Relaxed structures from a DFT study of Ta on W's site at the 1/2⟨111⟩ screw dislocation in W (Im-3m)

They can include metastable forms and reference structures, such as a clean host or a free molecule. Learned potentials proposed many of the starting structures, and made any amorphous part.

The defect in the dipole's cell (TaW692), relaxed in PBEsol with the first 510 atoms held:
693
Lattice="27.0911 -24.573 1.3645 27.0911 24.573 -1.3645 0 0 8.1959" pbc="T T T"
W 27.739 21.22 -1.048
W 14.846 12.286 -0.56
W 38.057 12.286 -0.622
W 18.725 10.058 -0.394
W 34.188 10.056 -0.444
W 18.725 14.513 -0.394
W 34.188 14.516 -0.444
W 18.73 5.598 -0.292
W 22.596 7.825 -0.271
W 30.321 7.82 -0.297
W 26.46 10.053 -0.285
W 22.595 12.285 -0.315
W 30.324 12.285 -0.341
W 26.46 14.517 -0.285
W 22.596 16.746 -0.27
W 30.321 16.75 -0.297
W 30.312 3.35 -0.165
W 26.457 5.587 -0.202
W 26.457 18.983 -0.201
W 30.312 21.222 -0.164
W 18.73 1.13 -0.056
W 9.648 3.382 -0.082
W 22.593 3.359 -0.137
W 44.512 5.593 -0.102
W 26.447 1.117 -0.048
W 26.448 23.455 -0.047
W 40.648 3.377 0.072
W 9.663 7.834 0.073
W 34.16 -3.37 0.227
W 14.889 -1.138 0.218
W 38.027 -1.144 0.23
W 40.638 7.83 0.151
W 47.11 -3.366 0.29
W 13.558 5.616 0.33
W 13.552 10.061 0.293
W 4.501 -1.111 0.377
W 43.255 -1.134 0.372
W 50.966 -1.122 0.412
W 36.764 5.599 0.416
W 36.767 10.057 0.356
W 36.767 14.515 0.355
W 14.84 -5.6 0.491
W 8.349 1.134 0.536
W 47.103 1.11 0.531
W 17.436 7.83 0.506
W 32.897 7.823 0.546
W 17.432 12.285 0.46
W 32.9 12.285 0.502
W 32.897 16.749 0.546
W 38.052 -10.062 0.614
W 38.046 -5.617 0.577
W 4.494 3.365 0.618
W 21.306 10.056 0.584
W 29.036 10.053 0.603
W 25.172 12.285 0.616
W 21.306 14.514 0.584
W 29.035 14.518 0.603
W 13.577 1.143 0.677
W 36.715 1.137 0.689
W 17.444 3.369 0.681
W 32.885 3.353 0.693
W 21.307 5.595 0.679
W 29.031 5.586 0.688
W 25.172 7.822 0.658
W 25.172 16.748 0.659
W 21.307 18.976 0.68
W 29.031 18.985 0.689
W 10.966 -7.831 0.756
W 41.941 -7.835 0.835
W 10.956 -3.378 0.835
W 25.167 3.355 0.781
W 43.236 3.365 0.773
W 25.166 21.217 0.783
W 21.302 1.125 0.865
W 29.02 1.113 0.852
W 8.365 5.604 0.854
W 43.219 7.826 0.924
W 7.092 -5.594 1.009
W 41.956 -3.383 0.989
W 17.446 -1.116 1.026
W 32.874 -1.131 0.963
W 45.821 -5.601 1.074
W 39.346 1.143 1.141
W 12.257 3.415 1.137
W 39.347 5.603 1.138
W 12.257 7.837 1.137
W 39.348 10.059 1.138
W 32.874 -18.973 1.198
W 49.684 -3.36 1.23
W 7.067 -1.116 1.246
W 36.739 -3.383 1.285
W 45.821 -1.131 1.311
W 16.141 10.059 1.327
W 35.477 12.286 1.317
W 16.141 14.512 1.328
W 36.754 -7.834 1.438
W 13.556 -3.378 1.437
W 3.211 1.126 1.408
W 49.675 1.114 1.422
W 16.149 5.603 1.419
W 35.477 7.826 1.351
W 35.476 16.746 1.351
W 13.547 -12.287 1.528
W 36.758 -12.287 1.467
W 13.547 -7.831 1.515
W 35.459 3.365 1.501
W 20.017 7.828 1.501
W 23.884 10.054 1.53
W 31.611 10.053 1.461
W 20.015 12.285 1.454
W 27.748 12.285 1.518
W 23.884 14.516 1.531
W 31.611 14.518 1.461
W 20.017 16.743 1.502
W 10.935 1.141 1.594
W 41.98 1.137 1.584
W 7.069 3.37 1.591
W 45.81 3.354 1.582
W 23.882 5.591 1.617
W 31.605 5.588 1.551
W 27.747 7.82 1.56
W 27.747 16.75 1.561
W 23.882 18.98 1.618
W 31.605 18.983 1.552
W 40.643 -10.062 1.658
W 40.648 -5.617 1.696
W 16.163 1.133 1.737
W 31.592 1.111 1.744
W 20.019 3.365 1.655
W 27.739 3.351 1.683
W 27.739 21.22 1.684
W 9.673 -5.6 1.781
W 23.876 1.121 1.778
W 27.728 -23.452 1.859
W 44.527 -7.831 1.871
W 35.441 -1.134 1.903
W 10.956 5.617 1.943
W 41.931 5.599 1.859
W 41.928 10.058 1.919
W 23.865 -21.221 1.955
W 44.535 -3.37 2.048
W 40.669 -1.142 2.046
W 5.793 -3.355 2.058
W 16.145 -3.365 2.138
W 9.624 -1.138 2.056
W 38.057 7.83 2.124
W 38.057 12.286 2.11
W 35.455 -5.603 2.22
W 1.929 -1.114 2.218
W 48.393 -1.127 2.232
W 38.048 3.378 2.202
W 14.85 7.834 2.201
W 14.846 12.286 2.172
W 35.463 -14.513 2.311
W 5.783 1.13 2.329
W 52.247 1.117 2.321
W 18.725 10.058 2.338
W 34.188 10.056 2.288
W 18.725 14.513 2.338
W 34.188 14.516 2.288
W 44.537 1.116 2.394
W 14.865 3.382 2.354
W 48.383 3.351 2.439
W 18.73 5.598 2.44
W 34.182 5.592 2.377
W 30.321 7.82 2.435
W 26.46 10.053 2.447
W 22.595 12.285 2.417
W 30.324 12.285 2.391
W 26.46 14.517 2.447
W 30.321 16.75 2.435
W 39.348 -12.287 2.501
W 12.256 -10.059 2.502
W 39.347 -7.838 2.502
W 12.257 -5.603 2.502
W 39.347 -3.416 2.502
W 12.258 -1.144 2.499
W 26.457 5.587 2.53
W 22.596 7.825 2.461
W 22.596 16.746 2.462
W 26.457 18.983 2.531
W 34.158 1.115 2.613
W 9.648 3.382 2.65
W 22.593 3.359 2.595
W 30.312 3.35 2.567
W 44.512 5.593 2.63
W 30.312 21.222 2.568
W 18.73 1.13 2.676
W 26.447 1.117 2.684
W 26.448 23.455 2.685
W 43.239 -5.604 2.786
W 40.648 3.377 2.804
W 9.663 7.834 2.805
W 26.437 -21.217 2.856
W 8.368 -3.366 2.867
W 40.638 7.83 2.883
W 34.16 -3.37 2.959
W 47.11 -3.366 3.022
W 14.889 -1.138 2.95
W 38.027 -1.144 2.962
W 13.552 10.061 3.025
W 34.168 -16.743 3.132
W 4.501 -1.111 3.109
W 43.255 -1.134 3.104
W 50.966 -1.122 3.144
W 13.558 5.616 3.062
W 36.764 5.599 3.148
W 36.767 10.057 3.088
W 36.767 14.515 3.087
W 14.84 -5.6 3.223
W 17.436 7.83 3.238
W 17.432 12.285 3.192
W 32.9 12.285 3.234
W 38.052 -14.512 3.345
W 38.052 -10.062 3.346
W 38.046 -5.617 3.309
W 8.349 1.134 3.268
W 47.103 1.11 3.263
W 32.897 7.823 3.278
W 21.306 10.056 3.316
W 29.036 10.053 3.335
W 25.172 12.285 3.348
W 21.306 14.514 3.316
W 29.035 14.518 3.335
W 32.897 16.749 3.278
W 13.577 1.143 3.409
W 36.715 1.138 3.421
W 4.494 3.365 3.35
W 17.444 3.369 3.413
W 32.885 3.353 3.425
W 21.307 5.595 3.411
W 29.031 5.586 3.42
W 25.172 7.822 3.39
W 25.172 16.748 3.391
W 21.307 18.976 3.412
W 29.031 18.985 3.421
W 10.966 -7.831 3.488
W 25.167 3.355 3.513
W 43.236 3.365 3.505
W 25.166 21.217 3.515
W 41.941 -7.835 3.567
W 10.956 -3.378 3.567
W 21.302 1.125 3.597
W 29.02 1.113 3.584
W 8.365 5.604 3.586
W 7.092 -5.594 3.741
W 41.956 -3.383 3.721
W 32.874 -1.131 3.695
W 43.219 7.826 3.656
W 29.011 -21.213 3.774
W 45.821 -5.601 3.806
W 17.446 -1.116 3.758
W 32.874 -18.973 3.93
W 39.346 1.143 3.873
W 12.257 3.415 3.869
W 39.347 5.603 3.87
W 12.257 7.837 3.869
W 39.348 10.059 3.87
W 36.739 -3.383 4.017
W 49.684 -3.36 3.962
W 7.067 -1.116 3.978
W 45.821 -1.131 4.042
W 35.477 12.286 4.049
W 3.211 1.126 4.14
W 35.477 7.826 4.083
W 16.141 10.059 4.059
W 16.141 14.512 4.06
W 35.476 16.746 4.083
W 36.758 -12.287 4.199
W 13.547 -7.831 4.247
W 36.754 -7.834 4.17
W 13.556 -3.378 4.169
W 49.675 1.114 4.154
W 35.459 3.365 4.233
W 16.149 5.603 4.151
W 20.017 7.828 4.233
W 31.611 10.053 4.193
W 20.015 12.285 4.186
W 31.611 14.518 4.193
W 20.017 16.743 4.234
W 13.547 -12.287 4.26
W 10.935 1.141 4.326
W 41.98 1.137 4.316
W 7.069 3.37 4.323
W 45.811 3.354 4.314
W 23.882 5.591 4.349
W 31.605 5.588 4.283
W 27.747 7.82 4.292
W 23.884 10.054 4.262
W 27.748 12.285 4.25
W 23.884 14.516 4.263
W 27.747 16.75 4.293
W 31.605 18.983 4.283
W 40.643 -10.062 4.39
W 40.648 -5.617 4.428
W 20.019 3.365 4.387
W 27.739 3.351 4.415
W 23.882 18.98 4.35
W 27.739 21.22 4.416
W 9.673 -5.6 4.513
W 16.163 1.133 4.469
W 23.876 1.121 4.51
W 31.592 1.111 4.475
W 27.728 -23.452 4.591
W 44.527 -7.831 4.603
W 35.441 -1.134 4.635
W 41.931 5.599 4.591
W 23.865 -21.221 4.687
W 10.956 5.617 4.675
W 41.928 10.058 4.651
W 5.793 -3.355 4.79
W 44.535 -3.37 4.78
W 9.624 -1.138 4.788
W 40.669 -1.142 4.778
W 38.057 12.286 4.842
W 16.145 -3.365 4.87
W 38.048 3.378 4.934
W 14.85 7.834 4.933
W 38.057 7.83 4.856
W 14.846 12.286 4.904
W 35.463 -14.513 5.043
W 35.455 -5.603 4.952
W 1.929 -1.114 4.95
W 48.393 -1.127 4.964
W 34.188 10.056 5.02
W 34.188 14.516 5.02
W 5.783 1.13 5.061
W 44.537 1.116 5.126
W 52.247 1.117 5.053
W 14.865 3.382 5.086
W 34.182 5.592 5.109
W 18.725 10.058 5.07
W 22.595 12.285 5.149
W 30.324 12.285 5.123
W 18.725 14.513 5.07
W 39.348 -12.287 5.233
W 12.256 -10.059 5.234
W 39.347 -7.838 5.234
W 12.257 -5.603 5.234
W 39.347 -3.416 5.234
W 12.258 -1.144 5.231
W 48.383 3.351 5.171
W 18.73 5.598 5.172
W 22.596 7.825 5.193
W 30.321 7.82 5.167
W 26.46 10.053 5.179
W 26.46 14.517 5.179
W 22.596 16.746 5.194
W 30.321 16.75 5.167
W 34.158 1.115 5.345
W 22.593 3.359 5.327
W 30.312 3.35 5.299
W 26.457 5.587 5.262
W 26.457 18.983 5.263
W 30.312 21.222 5.3
W 18.73 1.13 5.408
W 26.447 1.117 5.416
W 9.648 3.382 5.382
W 44.512 5.593 5.362
W 26.448 23.455 5.417
W 43.239 -5.604 5.518
W 40.648 3.377 5.536
W 9.663 7.834 5.537
W 26.437 -21.217 5.588
W 8.368 -3.366 5.599
W 40.638 7.83 5.615
W 34.16 -3.37 5.691
W 14.889 -1.138 5.682
W 38.027 -1.144 5.694
W 47.11 -3.366 5.754
W 4.501 -1.111 5.841
W 43.255 -1.134 5.836
W 13.558 5.616 5.794
W 13.552 10.061 5.757
W 36.767 10.057 5.819
W 36.767 14.515 5.819
W 34.168 -16.743 5.864
W 50.966 -1.122 5.876
W 36.764 5.599 5.88
W 17.432 12.285 5.924
W 14.84 -5.6 5.955
W 38.046 -5.617 6.041
W 8.349 1.134 6
W 47.103 1.11 5.995
W 17.436 7.83 5.97
W 32.897 7.823 6.01
W 21.306 10.056 6.048
W 32.9 12.285 5.966
W 21.306 14.514 6.048
W 32.897 16.749 6.01
W 38.052 -14.512 6.077
W 38.052 -10.062 6.078
W 13.577 1.143 6.141
W 4.494 3.365 6.082
W 17.444 3.369 6.145
W 21.307 5.595 6.143
W 25.172 7.822 6.122
W 29.036 10.053 6.067
W 25.172 12.285 6.08
W 29.035 14.518 6.067
W 25.172 16.748 6.123
W 21.307 18.976 6.144
W 10.966 -7.831 6.22
W 36.715 1.138 6.153
W 25.167 3.355 6.245
W 32.885 3.353 6.157
W 43.236 3.365 6.237
W 29.031 5.586 6.152
W 29.031 18.985 6.153
W 25.166 21.217 6.247
W 41.941 -7.835 6.299
W 10.956 -3.378 6.299
W 21.302 1.125 6.329
W 29.02 1.113 6.316
W 8.365 5.604 6.318
W 32.874 -1.131 6.427
W 43.219 7.826 6.388
W 29.011 -21.213 6.506
W 7.092 -5.594 6.473
W 45.821 -5.601 6.538
W 41.956 -3.383 6.453
W 17.446 -1.116 6.49
W 39.346 1.143 6.604
W 12.257 3.415 6.601
W 39.347 5.603 6.602
W 12.257 7.837 6.601
W 39.348 10.059 6.602
W 32.874 -18.973 6.662
W 36.739 -3.383 6.749
W 49.684 -3.36 6.693
W 7.067 -1.116 6.71
W 45.821 -1.131 6.774
W 35.477 7.826 6.815
W 16.141 10.059 6.791
W 35.477 12.286 6.781
W 16.141 14.512 6.792
W 35.476 16.746 6.815
W 36.758 -12.287 6.931
W 36.754 -7.834 6.902
W 13.556 -3.378 6.901
W 3.211 1.126 6.872
W 49.675 1.114 6.886
W 16.149 5.603 6.883
W 31.611 10.053 6.925
W 20.015 12.285 6.918
W 31.611 14.518 6.926
W 13.547 -12.287 6.992
W 13.547 -7.831 6.979
W 41.98 1.137 7.048
W 35.459 3.365 6.965
W 45.81 3.354 7.046
W 31.605 5.588 7.015
W 20.017 7.828 6.965
W 27.747 7.82 7.024
W 23.884 10.054 6.994
W 27.748 12.285 6.982
W 23.884 14.516 6.995
W 20.017 16.743 6.966
W 27.747 16.75 7.025
W 31.605 18.983 7.016
W 40.643 -10.062 7.122
W 10.935 1.141 7.058
W 7.069 3.37 7.055
W 20.019 3.365 7.119
W 27.739 3.351 7.147
W 23.882 5.591 7.081
W 23.882 18.98 7.082
W 9.673 -5.6 7.245
W 40.648 -5.617 7.16
W 16.163 1.133 7.201
W 23.876 1.121 7.242
W 31.592 1.111 7.208
W 27.728 -23.452 7.323
W 44.527 -7.831 7.335
W 41.931 5.599 7.323
W 23.865 -21.221 7.419
W 35.441 -1.134 7.367
W 10.956 5.617 7.407
W 41.928 10.058 7.383
W 5.793 -3.355 7.522
W 44.535 -3.37 7.512
W 9.624 -1.138 7.52
W 40.669 -1.142 7.51
W 16.145 -3.365 7.602
W 38.057 7.83 7.588
W 35.455 -5.603 7.684
W 1.929 -1.114 7.682
W 48.393 -1.127 7.696
W 38.048 3.378 7.666
W 14.85 7.834 7.665
W 35.463 -14.513 7.775
W 5.783 1.13 7.793
W 52.247 1.117 7.785
W 14.865 3.382 7.819
W 34.182 5.592 7.841
W 44.537 1.116 7.858
W 48.383 3.351 7.903
W 39.348 -12.287 7.966
W 12.256 -10.059 7.966
W 39.347 -7.838 7.966
W 12.257 -5.603 7.966
W 39.347 -3.416 7.966
W 12.258 -1.144 7.963
W 34.158 1.115 8.077
W 43.239 -5.604 8.25
W 26.437 -21.217 8.32
W 8.368 -3.366 8.331
W 34.168 -16.743 8.596
W 38.052 -14.512 8.809
W 29.011 -21.213 9.238
W 18.719 -3.353 0.214
W 47.09 5.588 0.723
W 29.011 -3.359 1.044
W 25.157 -1.117 0.955
W 25.147 -18.985 1.108
W 25.147 -5.584 1.108
W 21.292 -3.351 1.072
W 21.283 -16.752 1.204
W 29.009 -16.747 1.177
W 25.144 -14.523 1.191
W 21.276 -12.289 1.248
W 29.013 -12.288 1.223
Ta 25.144 -10.055 1.192
W 21.279 -7.819 1.204
W 29.012 -7.824 1.178
W 32.874 -5.599 1.199
W 32.879 -14.514 1.301
W 32.88 -10.059 1.301
W 17.421 -5.592 1.263
W 17.415 -14.517 1.351
W 17.416 -10.057 1.35
W 20.012 -1.111 1.895
W 27.729 -1.121 1.861
W 27.722 -18.981 2.021
W 27.724 -5.589 2.024
W 23.865 -3.351 1.955
W 31.586 -3.365 1.984
W 23.857 -16.753 2.078
W 31.587 -16.745 2.137
W 27.722 -14.52 2.11
W 23.848 -12.299 2.126
W 27.734 -10.056 2.114
W 23.85 -7.808 2.083
W 31.588 -7.828 2.138
W 19.998 -5.588 2.087
W 19.992 -14.52 2.177
W 31.591 -12.286 2.185
W 19.99 -10.054 2.18
W 16.126 -12.286 2.322
W 35.465 -10.06 2.312
W 16.127 -7.827 2.288
W 22.584 -1.113 2.787
W 30.303 -1.126 2.774
W 22.573 -5.586 2.95
W 18.719 -3.354 2.946
W 26.438 -3.354 2.858
W 22.573 -18.987 2.95
W 30.297 -18.977 2.959
W 26.433 -16.751 2.98
W 22.568 -14.519 3.034
W 26.434 -12.29 3.026
W 22.565 -10.054 3.038
W 26.435 -7.82 2.983
W 30.298 -5.595 2.96
W 18.707 -16.75 3.093
W 30.299 -14.517 3.055
W 18.702 -12.287 3.138
W 30.298 -10.057 3.054
W 18.705 -7.823 3.094
W 34.169 -7.83 3.133
W 34.173 -12.286 3.179
W 14.837 -10.058 3.284
W 47.09 5.588 3.455
W 25.157 -1.117 3.687
W 25.147 -18.985 3.84
W 25.149 -5.585 3.842
W 29.012 -3.358 3.777
W 21.291 -3.349 3.803
W 21.282 -16.753 3.936
W 29.009 -16.748 3.91
W 25.145 -14.522 3.925
W 25.143 -10.055 3.94
W 21.279 -7.82 3.938
W 29.012 -7.823 3.911
W 32.874 -5.599 3.932
W 32.879 -14.514 4.033
W 21.276 -12.287 3.982
W 29.012 -12.289 3.956
W 32.881 -10.059 4.033
W 17.421 -5.592 3.995
W 17.415 -14.517 4.083
W 17.415 -10.056 4.083
W 20.012 -1.111 4.628
W 27.729 -1.12 4.593
W 23.865 -3.351 4.687
W 31.586 -3.365 4.716
W 27.722 -18.982 4.753
W 23.857 -16.753 4.809
W 27.722 -14.52 4.842
W 27.725 -10.055 4.842
W 23.855 -7.817 4.812
W 19.998 -5.588 4.819
W 27.724 -5.589 4.755
W 31.588 -16.745 4.869
W 19.992 -14.52 4.909
W 23.853 -12.291 4.854
W 31.591 -12.286 4.916
W 19.99 -10.054 4.912
W 31.589 -7.828 4.869
W 35.465 -10.06 5.044
W 16.127 -7.826 5.02
W 16.126 -12.287 5.054
W 22.584 -1.113 5.519
W 30.303 -1.125 5.506
W 26.438 -3.355 5.591
W 22.573 -18.987 5.682
W 30.297 -18.977 5.692
W 26.433 -16.75 5.713
W 26.435 -7.818 5.711
W 22.572 -5.584 5.681
W 30.298 -5.595 5.693
W 18.719 -3.353 5.678
W 18.706 -16.751 5.825
W 22.567 -14.522 5.766
W 30.299 -14.516 5.787
W 26.434 -12.291 5.754
W 22.563 -10.054 5.767
W 30.301 -10.057 5.785
W 18.706 -7.823 5.826
W 18.703 -12.286 5.87
W 34.173 -12.287 5.911
W 34.17 -7.83 5.866
W 14.837 -10.058 6.016
W 47.09 5.589 6.187
W 25.157 -1.117 6.419
W 29.012 -3.358 6.508
W 21.291 -3.35 6.535
W 25.147 -18.985 6.572
W 29.01 -16.749 6.641
W 25.144 -10.054 6.64
W 29.013 -7.825 6.64
W 25.146 -5.584 6.571
W 21.282 -16.753 6.667
W 25.143 -14.522 6.654
W 21.277 -12.289 6.711
W 29.013 -12.287 6.685
W 21.28 -7.819 6.667
W 17.421 -5.592 6.726
W 32.874 -5.599 6.663
W 17.415 -14.517 6.815
W 32.879 -14.514 6.765
W 17.414 -10.057 6.815
W 32.881 -10.059 6.765
W 27.729 -1.121 7.325
W 23.865 -3.35 7.419
W 31.586 -3.365 7.448
W 20.012 -1.111 7.36
W 27.722 -18.981 7.485
W 23.857 -16.753 7.542
W 23.856 -7.818 7.54
W 27.722 -5.591 7.487
W 31.587 -16.745 7.601
W 19.992 -14.52 7.641
W 27.72 -14.517 7.573
W 23.853 -12.29 7.582
W 31.591 -12.286 7.649
W 19.992 -10.054 7.643
W 27.724 -10.055 7.57
W 31.589 -7.828 7.602
W 19.998 -5.587 7.551
W 16.126 -12.287 7.786
W 35.464 -10.06 7.776
W 16.127 -7.827 7.752
W 30.303 -1.125 8.238
W 26.438 -3.355 8.322
W 22.584 -1.113 8.251
W 22.573 -18.987 8.414
W 30.297 -18.977 8.424
W 26.433 -16.75 8.444
W 26.44 -7.811 8.439
W 22.572 -5.584 8.413
W 30.298 -5.595 8.424
W 22.567 -14.522 8.498
W 30.299 -14.516 8.519
W 26.439 -12.299 8.482
W 22.553 -10.054 8.496
W 30.302 -10.057 8.517
W 18.707 -16.75 8.557
W 18.703 -12.287 8.601
W 34.173 -12.286 8.643
W 18.706 -7.823 8.557
W 34.169 -7.831 8.598
W 14.836 -10.058 8.748
